Relaxed point defects in Mg8NbSb3N12 (P2)

Each is one defect in a periodic cell, named by the atoms that it adds and removes. Nearby atoms may have rearranged, and its site needn't be the most stable one. Unless it was free, the lattice is the bulk crystal's, which may come from another functional.

One interstitial N atom (Mg32N49Nb4Sb12, charge -1), loosely relaxed in r2SCAN:
97
Lattice="10.7709 0 -0.003 -3.6116 0 10.1897 3.5797 -9.314 5.0933" pbc="T T T"
N 0.847 -1.729 1.345
N 6.229 -1.617 1.339
N 8.973 -0.049 1.289
Mg 9.872 -4.643 2.539
Sb 1.787 -3.125 2.541
Sb 7.191 -3.083 2.543
Sb 9.874 -1.521 2.545
Sb 4.513 -1.55 2.553
Mg 1.847 -0.101 2.701
N 10.805 -6.272 3.741
N 5.436 -6.247 3.712
N 2.615 -4.642 3.733
N 10.808 -3.062 3.749
N 5.438 -3.042 3.745
N 8.12 -1.621 3.749
N 8.009 -4.655 3.75
N 2.761 -1.639 3.758
N -0.078 -0.055 3.838
N 5.314 -0.003 3.766
Mg 3.496 -6.002 4.974
Mg 8.973 -9.295 5.094
Mg 6.247 -7.782 5.081
Mg 11.652 -7.804 5.093
Mg 8.972 -6.156 5.093
Mg 11.638 -4.651 5.081
Mg 6.274 -4.647 5.089
Mg 3.606 -3.069 5.107
Mg 8.983 -3.117 5.083
Mg 0.867 -1.516 5.11
Mg 6.306 -1.484 5.071
N 4.466 -7.063 6.283
N 7.274 -9.311 6.414
N 9.831 -7.682 6.407
N 1.729 -6.246 6.399
N 7.18 -6.235 6.421
N 9.941 -4.639 6.425
N 4.569 -4.505 6.438
N 1.752 -3.024 6.44
N 7.144 -3.016 6.438
N -0.932 -1.611 6.446
N 4.439 -1.537 6.442
N 4.39 -8.422 6.47
Nb 2.791 -7.702 7.517
Mg 10.781 -9.286 7.626
Nb 8.051 -7.714 7.577
Sb 10.782 -6.224 7.634
Mg 2.7 -4.636 7.629
Mg 8.113 -4.626 7.635
Sb 0.003 -3.09 7.649
Sb 5.372 -3.018 7.62
Sb 2.68 -1.525 7.642
Sb 8.095 -1.538 7.61
Sb 5.433 -6.06 7.719
N 6.302 -7.664 8.829
N 11.709 -7.69 8.809
N 9.018 -6.262 8.841
N 3.629 -3.009 8.845
N 9.016 -3.03 8.839
N 0.933 -1.592 8.841
N 6.326 -1.594 8.816
N 3.628 -6.261 8.86
N 0.833 -4.639 8.851
N 6.238 -4.589 8.883
Mg 1.79 -9.262 10.147
Mg 9.882 -7.797 10.14
Mg 1.802 -6.193 10.14
Mg 7.061 -0.116 10.098
Mg 7.205 -9.269 10.201
Mg 4.46 -7.804 10.163
Mg 7.196 -6.189 10.186
Mg -0.9 -4.674 10.179
Mg 4.467 -4.639 10.2
Mg 7.167 -3.153 10.189
Mg 1.773 -3.123 10.186
Mg -0.944 -1.493 10.215
Mg 4.43 -1.508 10.211
N 5.456 -9.303 11.502
N 10.854 -9.301 11.49
N 2.655 -7.675 11.514
N 8.032 -7.685 11.51
N -0.055 -6.27 11.51
N 5.331 -6.264 11.514
N 8.13 -4.69 11.51
N 2.747 -4.641 11.508
N 5.32 -3.051 11.533
N -0.059 -3.038 11.537
Mg 3.567 -9.294 12.723
Mg 8.947 -9.27 12.708
Nb 0.881 -7.716 12.734
Nb 6.234 -7.715 12.739
Sb 3.563 -6.194 12.711
Sb 8.946 -6.222 12.702
Mg 0.89 -4.637 12.697
N 1.687 -9.311 13.941
N 4.488 -7.674 13.938
N 9.88 -7.671 13.928
N 7.065 -9.299 13.959

One interstitial N atom (Mg32N49Nb4Sb12, charge -3), loosely relaxed in r2SCAN:
97
Lattice="10.7709 0 -0.003 -3.6116 0 10.1897 3.5797 -9.314 5.0933" pbc="T T T"
N 3.864 -0.195 1.298
N 8.927 -0.125 1.338
N 6.285 -1.702 1.354
N 0.855 -1.629 1.363
Mg 9.88 -4.653 2.556
Sb 1.809 -3.102 2.561
Sb 7.21 -3.118 2.553
Sb 4.558 -1.574 2.592
Sb 9.855 -1.543 2.556
Mg 1.761 -0.101 2.678
N 5.428 -6.258 3.729
N 8.027 -4.666 3.74
N 10.798 -6.269 3.754
N 2.616 -4.67 3.768
N 5.449 -3.093 3.77
N 10.824 -3.06 3.752
N 2.75 -1.656 3.775
N 8.138 -1.662 3.786
N 5.338 -0.074 3.809
N -0.067 -0.039 3.794
Mg 6.315 -7.797 4.843
Mg 3.595 -6.091 4.991
Mg 9.042 -9.312 5.11
Mg 11.641 -7.8 5.134
Mg 9.014 -6.168 5.111
Mg 6.339 -4.684 5.128
Mg 11.648 -4.671 5.128
Mg 3.599 -3.125 5.114
Mg 8.985 -3.135 5.128
Mg 0.886 -1.525 5.114
Mg 6.305 -1.508 5.09
N 3.751 -7.645 6.162
N 9.81 -7.711 6.399
N 7.404 -6.015 6.429
N 4.561 -4.657 6.413
N 9.947 -4.573 6.435
N 1.773 -3.031 6.448
N 1.887 -0.013 6.423
N 7.27 -0.004 6.411
N 1.573 -6.202 6.482
N 7.141 -2.992 6.462
N -0.927 -1.601 6.46
N 4.449 -1.611 6.454
N 5.84 -7.885 6.691
Nb 7.812 -7.731 7.457
Nb 2.632 -7.714 7.561
Mg 2.666 -4.682 7.641
Sb 5.387 -3.1 7.641
Mg -0.003 -0.002 7.617
Mg 5.359 -0.002 7.649
Mg 10.706 -9.287 7.653
Sb 10.659 -6.252 7.672
Sb 5.414 -6.227 7.67
Mg 8.129 -4.613 7.685
Sb 0.015 -3.113 7.665
Sb 2.7 -1.553 7.652
Sb 8.098 -1.537 7.664
N 3.638 -6.28 8.839
N 3.634 -3.056 8.839
N 0.952 -1.614 8.837
N 6.321 -1.605 8.844
N 11.578 -7.697 8.902
N 8.988 -6.207 8.891
N 0.827 -4.629 8.899
N 6.203 -4.625 8.868
N 9.02 -3.011 8.876
N -1.895 -0.007 8.868
N 3.503 -0.019 8.872
N 6.405 -7.657 9.093
Mg 1.778 -9.267 10.144
Mg 9.795 -7.803 10.09
Mg 1.768 -6.201 10.136
Mg 7.213 -9.27 10.177
Mg 4.502 -7.799 10.155
Mg 7.246 -6.163 10.175
Mg -0.898 -4.668 10.197
Mg 4.479 -4.683 10.179
Mg 1.773 -3.151 10.204
Mg 7.163 -3.125 10.207
Mg -0.895 -1.492 10.231
Mg 4.455 -1.542 10.217
Mg 7.097 -0.016 10.176
N 2.645 -7.686 11.515
N -0.058 -6.26 11.531
N 5.328 -6.274 11.54
N 2.755 -4.675 11.509
N 8.13 -4.661 11.536
N 5.354 -3.09 11.54
N 8.04 -7.689 11.561
N -0.056 -3.088 11.569
Nb 0.807 -7.737 12.652
Nb 6.259 -7.728 12.703
Sb 3.56 -6.209 12.716
Sb 8.934 -6.211 12.74
Mg 0.902 -4.661 12.734
N 4.496 -7.699 13.917
N 9.847 -7.689 13.869

One interstitial N atom (Mg32N49Nb4Sb12, charge +2, atomic moments summing to 0.7 μB), loosely relaxed in r2SCAN:
97
Lattice="10.7709 0 -0.003 -3.6116 0 10.1897 3.5797 -9.314 5.0933" pbc="T T T"
Mg 5.388 -0.004 0.025
N 3.68 -0.023 1.333
N 9.053 -0.008 1.327
N 0.859 -1.626 1.361
N 6.232 -1.624 1.375
Mg 9.9 -4.649 2.55
Sb 9.866 -1.558 2.525
Mg 7.177 -0.004 2.545
Sb 1.792 -3.103 2.568
Sb 7.177 -3.109 2.565
Sb 4.488 -1.563 2.563
Mg 1.789 -0.002 2.55
N 10.798 -6.282 3.763
N 2.638 -4.672 3.782
N 7.987 -4.678 3.756
N 5.428 -3.072 3.771
N 10.811 -3.043 3.758
N 2.743 -1.625 3.762
N 8.125 -1.63 3.756
N -0.076 -0.013 3.776
N 5.285 -0.005 3.788
N 5.224 -5.921 4.521
Mg 3.569 -9.259 5.104
Mg 11.632 -7.81 5.149
Mg 8.934 -6.187 5.102
Mg 11.631 -4.662 5.104
Mg 3.59 -3.161 5.129
Mg 9.019 -3.127 5.095
Mg 0.914 -1.52 5.101
Mg 6.244 -1.529 5.093
Mg 8.995 -0.079 5.05
Mg 3.572 -0.015 5.111
Mg 6.331 -7.923 5.183
Mg 3.324 -6.212 5.24
Mg 6.408 -4.464 5.266
N 7.198 -0.056 6.32
N 4.441 -7.675 6.436
N 9.815 -7.692 6.44
N 7.124 -6.265 6.438
N 9.912 -4.652 6.444
N 1.866 -0.005 6.424
N 1.7 -6.27 6.464
N 1.724 -3.048 6.454
N 7.134 -3.013 6.488
N -0.972 -1.615 6.466
N 4.427 -1.606 6.477
N 4.506 -4.58 6.555
Sb 5.361 -6.192 7.631
Sb 10.741 -6.21 7.631
Sb 2.659 -1.562 7.645
Nb 8.054 -7.751 7.682
Mg 8.067 -4.663 7.681
Mg 2.659 -4.638 7.685
Sb -0.011 -3.102 7.657
Sb 5.345 -3.081 7.708
Sb 8.091 -1.622 7.697
Mg 5.342 -0.021 7.68
Nb 2.659 -7.753 7.752
N 6.299 -7.689 8.84
N 11.674 -7.702 8.854
N 3.602 -6.287 8.869
N 8.992 -6.274 8.862
N 0.801 -4.666 8.871
N 6.208 -4.653 8.877
N 9.016 -3.057 8.885
N 3.597 -3.006 8.908
N 0.92 -1.607 8.852
N 6.33 -1.6 8.855
Mg 9.805 -7.791 10.139
Mg 4.522 -7.825 10.174
Mg 1.769 -6.168 10.197
Mg 7.153 -6.167 10.196
Mg 9.848 -4.665 10.193
Mg 4.484 -4.649 10.173
Mg 1.783 -3.111 10.189
Mg 7.158 -3.142 10.218
Mg -0.91 -1.532 10.214
Mg 4.458 -1.505 10.229
N 2.628 -7.713 11.512
N 8.026 -7.699 11.54
N 5.395 -6.266 11.462
N 2.734 -4.686 11.543
N 8.147 -4.675 11.548
N 5.315 -3.056 11.54
N -0.069 -3.034 11.54
N -0.03 -6.284 11.551
Nb 0.804 -7.963 12.499
Sb 3.742 -6.225 12.599
Mg 3.576 -9.302 12.739
Mg 0.823 -4.569 12.656
Nb 6.35 -7.774 12.772
Sb 8.977 -6.213 12.762
N 1.858 -6.419 13.662
N 4.451 -7.672 13.937
N 9.912 -7.693 13.915
N 1.67 -9.283 13.958
N 7.062 -9.304 13.983

One interstitial Mg atom (Mg33N48Nb4Sb12, charge +1, atomic moments summing to 0.9 μB), loosely relaxed in r2SCAN:
97
Lattice="10.7709 0 -0.003 -3.6116 0 10.1897 3.5797 -9.314 5.0933" pbc="T T T"
Mg 1.708 -0.037 0.698
N 3.61 -0.071 1.282
N 9.03 -0.001 1.324
N 0.841 -1.657 1.379
N 6.229 -1.608 1.351
Mg 4.501 -4.634 2.57
Mg 9.876 -4.628 2.557
Sb 1.799 -3.108 2.576
Sb 7.188 -3.074 2.56
Sb 4.485 -1.542 2.558
Sb 9.875 -1.528 2.567
N 5.431 -6.22 3.735
N 10.796 -6.256 3.768
N 2.627 -4.66 3.769
N 8.011 -4.632 3.768
N 5.438 -3.021 3.757
N 10.813 -3.039 3.76
N 2.76 -1.637 3.793
N 8.12 -1.595 3.758
N -0.073 -0.034 3.842
Mg 6.479 -7.463 5.003
Mg 8.956 -9.285 5.115
Mg 11.587 -7.751 5.12
Mg 3.603 -6.19 5.108
Mg 9.019 -6.116 5.099
Mg 0.907 -4.66 5.094
Mg 6.282 -4.59 5.107
Mg 3.592 -3.132 5.109
Mg 8.974 -3.113 5.097
Mg 6.295 -1.502 5.094
Mg 0.858 -1.533 5.153
N 4.516 -7.673 6.434
N 9.817 -7.685 6.435
N 1.761 -6.266 6.435
N 4.559 -4.651 6.438
N 9.936 -4.624 6.407
N 1.759 -3.039 6.442
N 4.441 -1.601 6.445
N 7.165 -6.209 6.46
N 7.137 -3.016 6.451
N -0.945 -1.592 6.474
Mg 10.762 -9.298 7.642
Sb 10.772 -6.183 7.646
Mg 2.703 -4.648 7.639
Mg 8.072 -4.635 7.643
Sb 0.009 -3.116 7.605
Sb 5.377 -3.099 7.643
Sb 2.697 -1.545 7.644
Nb 2.646 -7.692 7.676
Nb 8.126 -7.688 7.667
Sb 5.398 -6.215 7.663
Sb 8.077 -1.55 7.658
Mg 5.394 -9.275 8.133
N 9.026 -3.066 8.837
N 3.627 -3.035 8.842
N 0.964 -1.619 8.825
N 6.294 -1.614 8.821
N 8.878 -9.306 8.87
N 11.707 -7.69 8.858
N 6.282 -7.646 8.934
N 3.618 -6.263 8.859
N 9.009 -6.269 8.868
N 0.837 -4.624 8.872
N 6.209 -4.634 8.865
N -1.949 -0.001 8.907
Mg -0.616 -1.834 10.08
Mg 1.795 -9.306 10.187
Mg 7.216 -9.275 10.242
Mg 4.451 -7.757 10.242
Mg 9.868 -7.797 10.178
Mg 7.154 -6.167 10.196
Mg 1.797 -6.145 10.173
Mg 4.498 -4.654 10.191
Mg 9.86 -4.712 10.2
Mg 1.864 -3.172 10.181
Mg 7.161 -3.127 10.201
Mg 4.401 -1.531 10.217
N 5.458 -9.306 11.529
N 10.854 -9.297 11.519
N 2.648 -7.672 11.549
N 8.028 -7.668 11.533
N -0.049 -6.278 11.526
N 5.328 -6.251 11.54
N 8.133 -4.659 11.534
N 2.757 -4.642 11.514
N 5.32 -3.023 11.549
N -0.034 -3.095 11.578
Mg 8.926 -9.287 12.662
Nb 0.887 -7.682 12.662
Nb 6.263 -7.723 12.742
Sb 3.586 -6.152 12.722
Mg 3.571 -9.292 12.765
Sb 8.936 -6.194 12.755
N 4.507 -7.642 13.944
N 9.844 -7.645 13.918
N 7.068 -9.302 13.972
Mg 10.284 -9.26 15.019

One interstitial Nb atom (Mg32N48Nb5Sb12, charge +5), loosely relaxed in r2SCAN:
97
Lattice="10.7709 0 -0.003 -3.6116 0 10.1897 3.5797 -9.314 5.0933" pbc="T T T"
Mg 5.407 -0.004 0.017
N 0.876 -1.521 1.324
N 9.132 -0.001 1.257
N 6.223 -1.653 1.404
N 3.721 -0.003 1.357
Mg 9.893 -4.651 2.575
Mg 4.502 -4.644 2.6
Sb 1.83 -3.133 2.589
Sb 7.175 -3.149 2.629
Sb 4.5 -1.574 2.588
Sb 9.847 -1.567 2.594
Mg 7.151 -0.016 2.56
N 10.842 -3.015 3.739
N 5.435 -6.29 3.776
N 10.819 -6.243 3.768
N 2.635 -4.686 3.79
N 8.02 -4.67 3.798
N 5.425 -3.068 3.785
N 2.739 -1.631 3.761
N 8.122 -1.611 3.761
N 5.306 -0.007 3.815
Mg 6.329 -1.574 5.046
Mg 6.466 -7.723 5.09
Mg 3.59 -6.125 5.123
Mg 8.949 -6.121 5.128
Mg 6.282 -4.682 5.134
Mg 0.913 -4.596 5.132
Mg 3.601 -3.144 5.124
Mg 8.988 -3.141 5.123
Mg 0.905 -1.526 5.121
Mg -1.767 -0.034 5.141
Nb 4.003 -9.19 5.319
Mg 11.472 -7.445 5.276
N 4.561 -7.733 6.413
N 9.947 -4.636 6.445
N 4.427 -1.654 6.432
N 7.326 -0.005 6.417
N 9.838 -7.648 6.49
N 7.151 -6.269 6.47
N 1.784 -6.238 6.503
N 4.565 -4.705 6.465
N 7.128 -3.051 6.453
N 1.747 -3.039 6.462
N -0.932 -1.599 6.462
Mg 5.426 -0.007 7.114
Sb 5.374 -3.118 7.647
Sb 8.082 -1.595 7.611
Nb 8.087 -7.766 7.66
Sb 5.445 -6.181 7.691
Sb 10.725 -6.134 7.697
Mg 2.689 -4.646 7.653
Mg 8.08 -4.648 7.668
Sb -0.002 -3.083 7.659
Sb 2.688 -1.574 7.656
Mg 0.022 -0.009 7.658
Mg 5.45 -9.311 7.792
Nb 2.581 -7.669 7.833
N 3.499 -9.312 8.845
N 3.614 -3.104 8.836
N 6.35 -1.6 8.834
N 6.305 -7.678 8.876
N 11.695 -7.705 8.888
N 3.641 -6.313 8.863
N 9.017 -6.258 8.89
N 0.815 -4.661 8.906
N 6.214 -4.644 8.887
N 9.015 -3.017 8.856
N 0.944 -1.624 8.86
N 3.447 -0.042 8.899
N -1.838 -0.025 8.972
Mg 5.284 -0.058 9.447
Mg 9.875 -7.76 10.142
Mg 7.126 -9.31 10.159
Mg 4.497 -7.819 10.217
Mg 7.206 -6.167 10.2
Mg 1.797 -6.118 10.241
Mg 4.504 -4.736 10.219
Mg 9.835 -4.65 10.21
Mg 1.713 -3.188 10.223
Mg 7.167 -3.15 10.187
Mg -0.773 -1.581 10.202
Mg 4.185 -1.905 10.366
N 5.479 -9.31 11.527
N 8.061 -7.651 11.536
N 5.343 -6.292 11.546
N 2.767 -4.674 11.548
N 8.14 -4.627 11.545
N 2.656 -7.705 11.567
N -0.052 -6.286 11.572
N -0.059 -3.057 11.576
N 5.345 -3.071 11.587
Nb 6.22 -7.73 12.714
Nb 0.905 -7.645 12.663
Sb 3.586 -6.205 12.771
Sb 8.919 -6.195 12.77
N 4.528 -7.681 13.968
N 9.953 -7.777 14.05

One interstitial Nb atom (Mg32N48Nb5Sb12, charge +4, atomic moments summing to 0.9 μB), loosely relaxed in r2SCAN:
97
Lattice="10.7709 0 -0.003 -3.6116 0 10.1897 3.5797 -9.314 5.0933" pbc="T T T"
Mg 5.412 0 0.02
N 9.125 -0.017 1.284
N 6.227 -1.65 1.403
N 0.868 -1.564 1.361
N 3.72 -0.004 1.354
Mg 9.892 -4.651 2.575
Mg 4.5 -4.646 2.593
Sb 1.828 -3.123 2.586
Sb 7.177 -3.145 2.626
Sb 4.503 -1.566 2.587
Sb 9.854 -1.579 2.6
Mg 7.164 -0.008 2.568
Mg 1.868 0.001 2.683
N 5.434 -6.289 3.78
N 10.814 -6.237 3.761
N 2.636 -4.678 3.787
N 8.013 -4.675 3.797
N 5.427 -3.068 3.784
N 10.84 -3.028 3.751
N 2.746 -1.625 3.768
N 8.123 -1.62 3.769
N -0.077 -0.01 3.782
N 5.309 -0.007 3.816
Mg 6.331 -1.568 5.05
Mg 6.449 -7.742 5.094
Mg 3.574 -6.121 5.128
Mg 8.945 -6.122 5.126
Mg 6.277 -4.685 5.135
Mg 0.908 -4.592 5.129
Mg 3.601 -3.139 5.121
Mg 8.988 -3.144 5.129
Mg 0.901 -1.519 5.121
Mg -1.77 -0.022 5.136
Nb 3.998 -9.203 5.314
Mg 11.465 -7.441 5.264
N 4.501 -7.685 6.427
N 4.428 -1.651 6.437
N 7.317 -0.006 6.408
N 9.831 -7.656 6.478
N 7.149 -6.273 6.469
N 1.757 -6.227 6.499
N 4.564 -4.695 6.466
N 9.942 -4.636 6.45
N 1.751 -3.036 6.46
N 7.132 -3.05 6.457
N -0.93 -1.605 6.46
Sb 5.38 -3.118 7.649
Sb 8.092 -1.581 7.618
Nb 8.094 -7.755 7.654
Sb 5.435 -6.187 7.691
Sb 10.741 -6.142 7.697
Mg 2.686 -4.649 7.655
Mg 8.084 -4.647 7.669
Sb 0.003 -3.078 7.664
Sb 2.686 -1.57 7.661
Mg 0.02 -0.013 7.661
Nb 2.626 -7.697 7.791
N 3.619 -3.101 8.838
N 6.351 -1.608 8.835
N 6.303 -7.684 8.877
N 11.694 -7.694 8.867
N 3.639 -6.309 8.865
N 9.014 -6.263 8.884
N 0.816 -4.653 8.906
N 6.217 -4.651 8.888
N 9.019 -3.022 8.86
N 0.954 -1.62 8.866
N -1.815 -0.039 8.931
N 3.469 -0.039 8.903
Mg 5.318 -0.043 9.466
Mg 9.888 -7.764 10.139
Mg 7.126 -9.306 10.155
Mg 4.495 -7.824 10.212
Mg 7.206 -6.171 10.198
Mg 1.798 -6.135 10.227
Mg -0.931 -4.651 10.214
Mg 4.499 -4.737 10.22
Mg 1.712 -3.188 10.225
Mg 7.169 -3.153 10.195
Mg -0.781 -1.56 10.203
Mg 4.196 -1.897 10.369
N 5.48 -9.308 11.532
N 8.052 -7.65 11.531
N 5.341 -6.295 11.546
N 8.143 -4.634 11.546
N 2.655 -7.705 11.566
N -0.046 -6.283 11.558
N 2.763 -4.677 11.552
N -0.052 -3.053 11.575
N 5.334 -3.085 11.59
Mg 9.001 -9.312 12.217
Nb 0.901 -7.652 12.68
Nb 6.224 -7.728 12.714
Sb 3.579 -6.213 12.768
Sb 8.932 -6.197 12.766
N 4.527 -7.681 13.968
N 9.929 -7.739 14.014

One interstitial Sb atom (Mg32N48Nb4Sb13, charge +5), loosely relaxed in r2SCAN:
97
Lattice="10.7709 0 -0.003 -3.6116 0 10.1897 3.5797 -9.314 5.0933" pbc="T T T"
N 0.834 -1.611 1.341
N 6.238 -1.607 1.333
N 3.683 -0.008 1.292
Sb 1.801 -3.123 2.52
Sb 7.168 -3.114 2.549
Sb 9.877 -1.656 2.514
Mg 1.826 -0.012 2.523
Mg 7.148 -0.022 2.524
Mg 9.902 -4.694 2.592
Sb 4.479 -1.539 2.57
N 5.414 -6.321 3.738
N 10.814 -6.3 3.726
N 2.624 -4.677 3.718
N 8.02 -4.681 3.737
N 10.821 -3.06 3.73
N 5.426 -3.043 3.729
N 2.719 -1.621 3.716
N 8.15 -1.625 3.693
N 5.284 -0.005 3.755
Mg 11.663 -7.801 5.029
Mg 3.63 -6.252 4.983
Mg 6.296 -4.696 5.035
Mg 11.59 -4.694 4.961
Mg 3.656 -3.089 4.963
Mg 0.912 -1.514 5.037
Mg 8.979 -9.209 5.06
Mg 6.303 -7.815 5.073
Mg 8.944 -6.185 5.063
Mg 8.949 -3.164 5.063
Mg 6.277 -1.521 5.07
Mg 8.97 -0.101 5.096
N 1.735 -6.216 6.35
N 12.633 -9.306 6.359
N 4.423 -7.686 6.444
N 9.827 -7.695 6.384
N 7.114 -6.284 6.398
N 4.501 -4.674 6.35
N 9.957 -4.676 6.426
N 1.772 -3.104 6.388
N 7.125 -3.074 6.392
N -0.95 -1.646 6.387
N 4.433 -1.65 6.428
N 1.872 -0.038 6.364
N 7.264 -0.037 6.379
Sb 2.682 -4.706 7.301
Nb 2.697 -7.987 7.603
Nb 8.071 -7.762 7.598
Sb 5.423 -6.26 7.627
Sb 10.714 -6.268 7.594
Mg 8.078 -4.679 7.603
Sb -0.069 -3.082 7.598
Sb 5.431 -3.081 7.605
Sb 8.06 -1.572 7.581
Sb 2.69 -1.489 7.593
Mg 5.379 -0.014 7.606
N 11.673 -7.742 8.735
N 3.569 -6.129 8.733
N 3.565 -3.131 8.717
N 0.9 -1.577 8.721
N 6.295 -7.692 8.839
N 9.03 -6.284 8.825
N 0.953 -4.651 8.791
N 6.245 -4.666 8.768
N 9.021 -3.053 8.819
N 6.316 -1.64 8.824
N 3.504 -9.301 8.856
N -1.908 -0.029 8.853
N 3.505 -0.038 8.856
Mg 2.751 -4.625 9.743
Mg 7.275 -3.111 10.133
Mg 7.15 -0.039 10.148
Mg 7.152 -9.298 10.165
Mg 9.792 -7.873 10.188
Mg 4.491 -7.818 10.213
Mg 7.281 -6.257 10.154
Mg 9.847 -4.702 10.178
Mg -1.006 -1.466 10.179
Mg 4.458 -1.51 10.177
Mg 1.502 -6.609 10.277
Mg 1.441 -2.709 10.269
Mg 5.026 -4.703 10.376
N 2.667 -7.731 11.508
N 8.037 -7.726 11.511
N -0.084 -6.303 11.491
N 5.359 -6.315 11.518
N 8.112 -4.668 11.488
N -0.097 -3.027 11.508
N 5.316 -3.048 11.501
N 2.752 -4.685 11.62
Mg 3.576 -9.306 12.677
Nb 6.287 -7.73 12.729
Sb 3.569 -6.258 12.732
Sb 8.967 -6.223 12.68
Mg 0.867 -4.686 12.695
Nb 0.865 -7.804 12.819
N 4.508 -7.709 13.917
N 9.883 -7.721 13.911

One interstitial Sb atom (Mg32N48Nb4Sb13, charge +3), loosely relaxed in r2SCAN:
97
Lattice="10.7709 0 -0.003 -3.6116 0 10.1897 3.5797 -9.314 5.0933" pbc="T T T"
Mg 10.727 -0.027 0.014
N 9.037 -0.024 1.325
N 0.826 -1.649 1.372
N 6.191 -1.645 1.351
N 3.656 -0.033 1.357
Sb 7.139 -3.097 2.51
Sb 4.436 -1.634 2.53
Sb 9.84 -1.583 2.546
Sb 1.769 -3.133 2.558
Mg 1.735 -0.056 2.567
Mg 7.173 -0.039 2.552
N 10.864 -6.295 3.684
N 7.981 -4.573 3.683
N 5.402 -3.055 3.748
N 10.773 -3.096 3.74
N 8.071 -1.583 3.716
N 5.41 -6.298 3.767
N 2.653 -4.665 3.77
N 2.709 -1.648 3.762
N -0.116 -0.04 3.793
N 5.27 -0.045 3.838
Mg 9.87 -4.743 4.457
Mg 6.107 -7.912 5.138
Mg 11.679 -7.828 5.069
Mg 3.633 -6.236 5.098
Mg 6.238 -4.672 5.083
Mg 3.64 -3.131 5.09
Mg 0.838 -1.551 5.117
Mg 6.206 -1.513 5.119
Mg 3.527 -0.134 5.139
Mg 8.697 -2.81 5.225
Sb 8.678 -6.668 5.273
Mg 1.311 -4.662 5.338
N 7.039 -6.315 6.447
N 4.523 -4.686 6.439
N 1.835 -0.026 6.444
N 7.24 -0.025 6.428
N 9.838 -7.825 6.491
N 4.413 -7.735 6.464
N 1.746 -6.311 6.469
N 10.009 -4.587 6.469
N 7.085 -3.051 6.461
N 1.762 -3.033 6.482
N -0.979 -1.588 6.483
N 4.423 -1.635 6.455
Mg 8.043 -4.676 7.64
Nb 2.645 -7.803 7.652
Sb 5.303 -6.236 7.659
Sb 10.763 -6.225 7.682
Mg 2.688 -4.687 7.729
Sb -0.023 -3.095 7.682
Sb 5.347 -3.126 7.654
Sb 2.685 -1.59 7.673
Sb 8.04 -1.554 7.698
Mg -0.055 -0.033 7.664
Mg 5.379 -0.036 7.659
Nb 7.966 -7.918 7.904
N 8.962 -6.33 8.818
N 6.287 -1.637 8.847
N 6.256 -7.747 8.898
N 11.652 -7.712 8.861
N 3.598 -6.308 8.873
N 0.799 -4.69 8.886
N 6.181 -4.703 8.854
N 3.605 -3.071 8.864
N 8.976 -3.064 8.853
N 0.917 -1.651 8.86
N -1.945 -0.031 8.908
N 3.472 -0.021 8.87
Mg 7.185 -6.176 10.14
Mg 4.395 -4.689 10.141
Mg 7.181 -3.114 10.144
Mg 1.759 -9.258 10.208
Mg 4.411 -7.834 10.204
Mg 9.882 -7.82 10.225
Mg 1.751 -6.199 10.203
Mg 9.846 -4.679 10.193
Mg 1.745 -3.193 10.199
Mg -0.955 -1.551 10.209
Mg 4.473 -1.532 10.176
Mg 1.759 -0.204 10.19
N 8.009 -7.751 11.495
N 2.617 -7.712 11.544
N -0.09 -6.3 11.533
N 5.292 -6.34 11.521
N 2.71 -4.691 11.514
N 8.129 -4.689 11.478
N -0.104 -3.081 11.536
N 5.291 -3.029 11.478
Mg 6.223 -4.67 12.292
Nb 6.352 -7.806 12.589
Sb 3.52 -6.232 12.712
Sb 8.982 -6.209 12.748
Mg 0.862 -4.687 12.74
Nb 0.855 -7.77 12.757
N 9.87 -7.712 13.949
N 4.355 -7.827 13.968
